Relaxed crystal structures

CoSnSi2 (P4/mmm), relaxed in r2SCAN:
{"group": "P4/mmm", "cell": {"a": 2.835, "c": 8.22}, "sites": [["Co", "1a", 0, 0, 0], ["Sn", "1d", 0.5, 0.5, 0.5], ["Si", "2h", 0.5, 0.5, 0.1642]]}

CoSnSi2 (P-3m1), relaxed in r2SCAN:
{"group": "P-3m1", "cell": {"a": 3.857, "c": 5.013}, "sites": [["Co", "1a", 0, 0, 0], ["Sn", "1b", 0, 0, 0.5], ["Si", "2d", "1/3", "2/3", 0.1349]]}

CoSnSi2 (P4/mbm), relaxed in r2SCAN:
{"group": "P4/mbm", "cell": {"a": 5.687, "c": 15.355}, "sites": [["Si", "8k", 0.1653, 0.6653, 0.0781], ["Co", "4e", 0, 0, 0.1453], ["Si", "8k", 0.3457, 0.8457, 0.2185], ["Co", "4e", 0, 0, 0.3008], ["Sn", "8k", 0.1945, 0.6945, 0.4027]]}

CoSnSi2 (P-3m1), relaxed in r2SCAN:
{"group": "P-3m1", "cell": {"a": 3.8, "c": 103.664}, "sites": [["Co", "2d", "1/3", "2/3", 0.0147], ["Co", "2c", 0, 0, 0.044], ["Co", "2d", "2/3", "1/3", 0.0734], ["Co", "2d", "1/3", "2/3", 0.1028], ["Co", "2c", 0, 0, 0.1321], ["Co", "2d", "2/3", "1/3", 0.1615], ["Co", "2d", "1/3", "2/3", 0.1909], ["Co", "2c", 0, 0, 0.2202], ["Co", "2d", "2/3", "1/3", 0.2497], ["Co", "2d", "1/3", "2/3", 0.2794], ["Si", "2d", "2/3", "1/3", 0.0075], ["Si", "2c", 0, 0, 0.0219], ["Si", "2d", "1/3", "2/3", 0.0369], ["Si", "2d", "2/3", "1/3", 0.0512], ["Si", "2c", 0, 0, 0.0662], ["Si", "2d", "1/3", "2/3", 0.0806], ["Si", "2d", "2/3", "1/3", 0.0956], ["Si", "2c", 0, 0, 0.1099], ["Si", "2d", "1/3", "2/3", 0.125], ["Si", "2d", "2/3", "1/3", 0.1393], ["Si", "2c", 0, 0, 0.1543], ["Si", "2d", "1/3", "2/3", 0.1687], ["Si", "2d", "2/3", "1/3", 0.1837], ["Si", "2c", 0, 0, 0.198], ["Si", "2d", "1/3", "2/3", 0.2131], ["Si", "2d", "2/3", "1/3", 0.2275], ["Si", "2c", 0, 0, 0.2423], ["Si", "2d", "1/3", "2/3", 0.2569], ["Si", "2d", "2/3", "1/3", 0.2715], ["Si", "2c", 0, 0, 0.285], ["Sn", "2d", "1/3", "2/3", 0.3039], ["Sn", "2d", "2/3", "1/3", 0.3245], ["Sn", "2c", 0, 0, 0.3452], ["Sn", "2d", "1/3", "2/3", 0.3657], ["Sn", "2d", "2/3", "1/3", 0.3864], ["Sn", "2c", 0, 0, 0.407], ["Sn", "2d", "1/3", "2/3", 0.4275], ["Sn", "2d", "2/3", "1/3", 0.4483], ["Sn", "2c", 0, 0, 0.469], ["Sn", "2d", "1/3", "2/3", 0.4897]]}

CoSnSi2 (Pmmn), relaxed in r2SCAN:
{"group": "Pmmn", "origin": 2, "cell": {"a": 3.776, "b": 3.771, "c": 90.714}, "sites": [["Co", "2a", 0.25, 0.25, 0.0146], ["Co", "2a", 0.75, 0.75, 0.0437], ["Co", "2a", 0.25, 0.25, 0.0729], ["Co", "2a", 0.75, 0.75, 0.102], ["Co", "2a", 0.25, 0.25, 0.1312], ["Co", "2a", 0.75, 0.75, 0.1603], ["Co", "2a", 0.25, 0.25, 0.1894], ["Co", "2a", 0.75, 0.75, 0.2186], ["Co", "2a", 0.25, 0.25, 0.2478], ["Co", "2a", 0.75, 0.75, 0.2771], ["Si", "2b", 0.25, 0.75, 0], ["Si", "2b", 0.25, 0.75, 0.0292], ["Si", "2b", 0.75, 0.25, 0.0291], ["Si", "2b", 0.25, 0.75, 0.0583], ["Si", "2b", 0.75, 0.25, 0.0583], ["Si", "2b", 0.25, 0.75, 0.0874], ["Si", "2b", 0.75, 0.25, 0.0874], ["Si", "2b", 0.25, 0.75, 0.1166], ["Si", "2b", 0.75, 0.25, 0.1166], ["Si", "2b", 0.25, 0.75, 0.1457], ["Si", "2b", 0.75, 0.25, 0.1457], ["Si", "2b", 0.25, 0.75, 0.1749], ["Si", "2b", 0.75, 0.25, 0.1749], ["Si", "2b", 0.25, 0.75, 0.204], ["Si", "2b", 0.75, 0.25, 0.204], ["Si", "2b", 0.25, 0.75, 0.2331], ["Si", "2b", 0.75, 0.25, 0.2333], ["Si", "2b", 0.25, 0.75, 0.2621], ["Si", "2b", 0.75, 0.25, 0.2624], ["Si", "2b", 0.25, 0.75, 0.2902], ["Sn", "2b", 0.75, 0.25, 0.2986], ["Sn", "2b", 0.25, 0.75, 0.3226], ["Sn", "2b", 0.75, 0.25, 0.3434], ["Sn", "2b", 0.25, 0.75, 0.3641], ["Sn", "2b", 0.75, 0.25, 0.3846], ["Sn", "2b", 0.25, 0.75, 0.4058], ["Sn", "2b", 0.75, 0.25, 0.427], ["Sn", "2b", 0.25, 0.75, 0.4476], ["Sn", "2b", 0.75, 0.25, 0.4686], ["Sn", "2b", 0.25, 0.75, 0.4895]]}

CoSnSi2 (P-1), relaxed in r2SCAN:
{"group": "P-1", "cell": {"a": 6.534, "b": 6.48, "c": 33.142, "alpha": 86.81, "beta": 92.6, "gamma": 119.66}, "sites": [["Co", "2i", 0.3388, -0.0116, 0.0462], ["Co", "2i", 0.0052, 0.3215, 0.0462], ["Co", "2i", 0.6721, 0.6548, 0.0462], ["Co", "2i", 0.0166, -0.0346, 0.1393], ["Co", "2i", 0.3491, 0.6313, 0.1393], ["Co", "2i", 0.6828, 0.2985, 0.1394], ["Co", "2i", 0.6936, -0.0603, 0.2328], ["Co", "2i", 0.0302, 0.6125, 0.2334], ["Co", "2i", 0.3575, 0.276, 0.2336], ["Si", "2i", 0.6695, -0.0052, 0.0234], ["Si", "2i", 0.0028, 0.6615, 0.0235], ["Si", "2i", 0.3361, 0.3281, 0.0234], ["Si", "2i", 0.0081, -0.0183, 0.0697], ["Si", "2i", 0.3413, 0.6483, 0.0697], ["Si", "2i", 0.6747, 0.3149, 0.0698], ["Si", "2i", 0.347, -0.0281, 0.1157], ["Si", "2i", 0.0133, 0.3053, 0.1157], ["Si", "2i", 0.6802, 0.6388, 0.1157], ["Si", "2i", 0.6854, -0.0416, 0.1626], ["Si", "2i", 0.0187, 0.625, 0.1629], ["Si", "2i", 0.3524, 0.2917, 0.1629], ["Si", "2i", 0.0253, -0.0497, 0.2078], ["Si", "2i", 0.3566, 0.6154, 0.2078], ["Si", "2i", 0.691, 0.2823, 0.2079], ["Si", "2i", 0.3634, -0.0639, 0.2515], ["Si", "2i", 0.0282, 0.2692, 0.2517], ["Si", "2i", 0.696, 0.6054, 0.2506], ["Sn", "2i", 0.7067, -0.0294, 0.3121], ["Sn", "2i", -0.024, 0.5309, 0.311], ["Sn", "2i", 0.4354, 0.2566, 0.3108], ["Sn", "2i", 0.2598, 0.225, 0.3908], ["Sn", "2i", 0.7288, 0.3707, 0.4237], ["Sn", "2i", 0.7378, 0.9149, 0.4069], ["Sn", "2i", 0.1983, 0.6836, 0.3912], ["Sn", "2i", 0.2446, 0.3036, 0.507], ["Sn", "2i", 0.7395, 0.2033, 0.5088]]}

CoSnSi2 (P-3), relaxed in r2SCAN:
{"group": "P-3", "cell": {"a": 7.581, "c": 27.965}, "sites": [["Co", "1a", 0, 0, 0], ["Co", "3e", 0.5, 0, 0], ["Co", "2d", "2/3", "1/3", 0.1098], ["Co", "6g", 0.1662, 0.3328, 0.1092], ["Co", "2d", "1/3", "2/3", 0.2187], ["Co", "6g", 0.3312, 0.1666, 0.2203], ["Si", "2d", "2/3", "1/3", 0.027], ["Si", "6g", 0.1668, 0.3335, 0.0267], ["Si", "2c", 0, 0, 0.082], ["Si", "6g", 0.5001, 0, 0.0821], ["Si", "2d", "1/3", "2/3", 0.1355], ["Si", "6g", 0.3329, 0.1667, 0.1362], ["Si", "2d", "2/3", "1/3", 0.1902], ["Si", "6g", 0.1652, 0.3325, 0.1899], ["Si", "2c", 0, 0, 0.2393], ["Si", "6g", 0.5006, -0.0011, 0.24], ["Sn", "2d", "1/3", "2/3", 0.3084], ["Sn", "6g", 0.386, 0.1845, 0.3123], ["Sn", "6g", 0.3608, 0.3097, 0.4115], ["Sn", "2c", 0, 0, 0.4497], ["Sn", "2d", "1/3", "2/3", 0.414], ["Sn", "2d", "2/3", "1/3", 0.4738]]}

CoSnSi2 (P2/c), relaxed in r2SCAN:
{"group": "P2/n", "cell": {"a": 5.279, "b": 67.721, "c": 3.747, "beta": 90.34}, "sites": [["Co", "2e", 0.25, 0.0139, 0.25], ["Co", "2e", 0.75, 0.0418, 0.75], ["Co", "2e", 0.25, 0.0696, 0.25], ["Co", "2e", 0.75, 0.0974, 0.75], ["Co", "2e", 0.25, 0.1253, 0.25], ["Co", "2e", 0.75, 0.1531, 0.75], ["Co", "2e", 0.25, 0.181, 0.25], ["Co", "2e", 0.75, 0.209, 0.75], ["Co", "2e", 0.25, 0.237, 0.25], ["Co", "2e", 0.75, 0.2655, 0.75], ["Si", "4g", 0.5007, 0.0139, 0.7514], ["Si", "4g", 0.4996, 0.0418, 0.2487], ["Si", "4g", 0.5003, 0.0696, 0.7514], ["Si", "4g", 0.4995, 0.0975, 0.2487], ["Si", "4g", 0.5005, 0.1253, 0.7514], ["Si", "4g", 0.4997, 0.1531, 0.2488], ["Si", "4g", 0.5011, 0.181, 0.7512], ["Si", "4g", 0.4982, 0.2087, 0.2486], ["Si", "4g", 0.5048, 0.2367, 0.7476], ["Si", "4g", 0.5062, 0.2631, 0.2437], ["Sn", "4g", 0.0083, 0.2987, 0.9228], ["Sn", "4g", -0.0063, 0.3436, 0.0252], ["Sn", "4g", 0.0114, 0.3885, 0.9917], ["Sn", "4g", -0.0093, 0.433, 0.0081], ["Sn", "4g", 0.0057, 0.4777, 0.9922]]}

CoSnSi2 (P21/m), relaxed in r2SCAN:
{"group": "P2_1/m", "cell": {"a": 6.498, "b": 3.765, "c": 54.701, "beta": 92.2}, "sites": [["Co", "2e", 0.0399, 0.25, 0.3598], ["Co", "2e", 0.0921, 0.25, 0.528], ["Co", "2e", 0.1434, 0.25, 0.6965], ["Co", "2e", 0.3556, 0.25, 0.3034], ["Co", "2e", 0.408, 0.25, 0.472], ["Co", "2e", 0.46, 0.25, 0.6402], ["Co", "2e", 0.6705, 0.25, 0.2468], ["Co", "2e", 0.7237, 0.25, 0.4158], ["Co", "2e", 0.7762, 0.25, 0.5842], ["Co", "2e", 0.827, 0.25, 0.7538], ["Sn", "2e", 0.3215, 0.25, 0.1632], ["Sn", "2e", 0.483, 0.25, 0.9765], ["Sn", "2e", 0.4909, 0.25, 0.8795], ["Sn", "2e", 0.5009, 0.25, 0.069], ["Sn", "2e", 0.6885, 0.25, 0.1987], ["Sn", "2e", 0.8626, 0.25, 0.14], ["Sn", "2e", 0.9008, 0.25, 0.8012], ["Sn", "2e", 0.9324, 0.25, 0.8955], ["Sn", "2e", 0.9491, 0.25, 0.9792], ["Sn", "2e", 0.9639, 0.25, 0.0634], ["Si", "2e", 0.0026, 0.25, 0.2369], ["Si", "2e", 0.0271, 0.25, 0.3177], ["Si", "2e", 0.0529, 0.25, 0.4019], ["Si", "2e", 0.0788, 0.25, 0.4859], ["Si", "2e", 0.1052, 0.25, 0.5701], ["Si", "2e", 0.1308, 0.25, 0.6544], ["Si", "2e", 0.1591, 0.25, 0.7378], ["Si", "2e", 0.3446, 0.25, 0.262], ["Si", "2e", 0.369, 0.25, 0.3456], ["Si", "2e", 0.3948, 0.25, 0.4299], ["Si", "2e", 0.4212, 0.25, 0.514], ["Si", "2e", 0.4472, 0.25, 0.5981], ["Si", "2e", 0.4731, 0.25, 0.6823], ["Si", "2e", 0.4974, 0.25, 0.7647], ["Si", "2e", 0.6849, 0.25, 0.2895], ["Si", "2e", 0.7107, 0.25, 0.3737], ["Si", "2e", 0.7371, 0.25, 0.4579], ["Si", "2e", 0.763, 0.25, 0.542], ["Si", "2e", 0.7891, 0.25, 0.6263], ["Si", "2e", 0.8145, 0.25, 0.7107]]}

CoSnSi2 (P4/mbm), relaxed in r2SCAN:
{"group": "P4/mbm", "cell": {"a": 5.866, "c": 4.652}, "sites": [["Co", "2a", 0, 0, 0], ["Sn", "2b", 0, 0, 0.5], ["Si", "4g", 0.1424, 0.6424, 0]]}

CoSbP2 (Immm), no spin, relaxed in r2SCAN:
{"group": "Immm", "cell": {"a": 8.652, "b": 7.901, "c": 8.137}, "sites": [["Co", "8k", 0.25, 0.25, 0.25], ["Sb", "8l", 0, 0.3255, 0.1637], ["P", "8m", 0.1443, 0, 0.351], ["P", "8n", 0.3436, 0.1461, 0]]}

CoSnSi2 (P21/c), relaxed in r2SCAN:
{"group": "P2_1/c", "cell": {"a": 27.125, "b": 7.519, "c": 6.549, "beta": 94.23}, "sites": [["Co", "4e", 0, 0.1249, 0.2501], ["Co", "4e", 0.1135, 0.1255, 0.617], ["Co", "4e", 0.1131, 0.6248, 0.6164], ["Co", "4e", 0.2275, 0.6239, 0.9849], ["Co", "4e", 0.2289, 0.1252, 0.9832], ["Sn", "4e", 0.3247, 0.0803, 0.058], ["Sn", "4e", 0.3246, 0.6484, 0.9682], ["Sn", "4e", 0.3899, 0.1015, 0.7109], ["Sn", "4e", 0.46, 0.6616, 0.4473], ["Sn", "4e", 0.4587, 0.0746, 0.3409], ["Si", "4e", 0.0281, 0.125, 0.5914], ["Si", "4e", 0.0279, 0.6251, 0.591], ["Si", "4e", 0.0849, 0.1251, 0.2758], ["Si", "4e", 0.0849, 0.6248, 0.2749], ["Si", "4e", 0.1414, 0.625, 0.9577], ["Si", "4e", 0.1418, 0.1248, 0.9579], ["Si", "4e", 0.1971, 0.1266, 0.6422], ["Si", "4e", 0.1968, 0.6239, 0.6411], ["Si", "4e", 0.2484, 0.6248, 0.32], ["Si", "4e", 0.249, 0.1252, 0.3262]]}
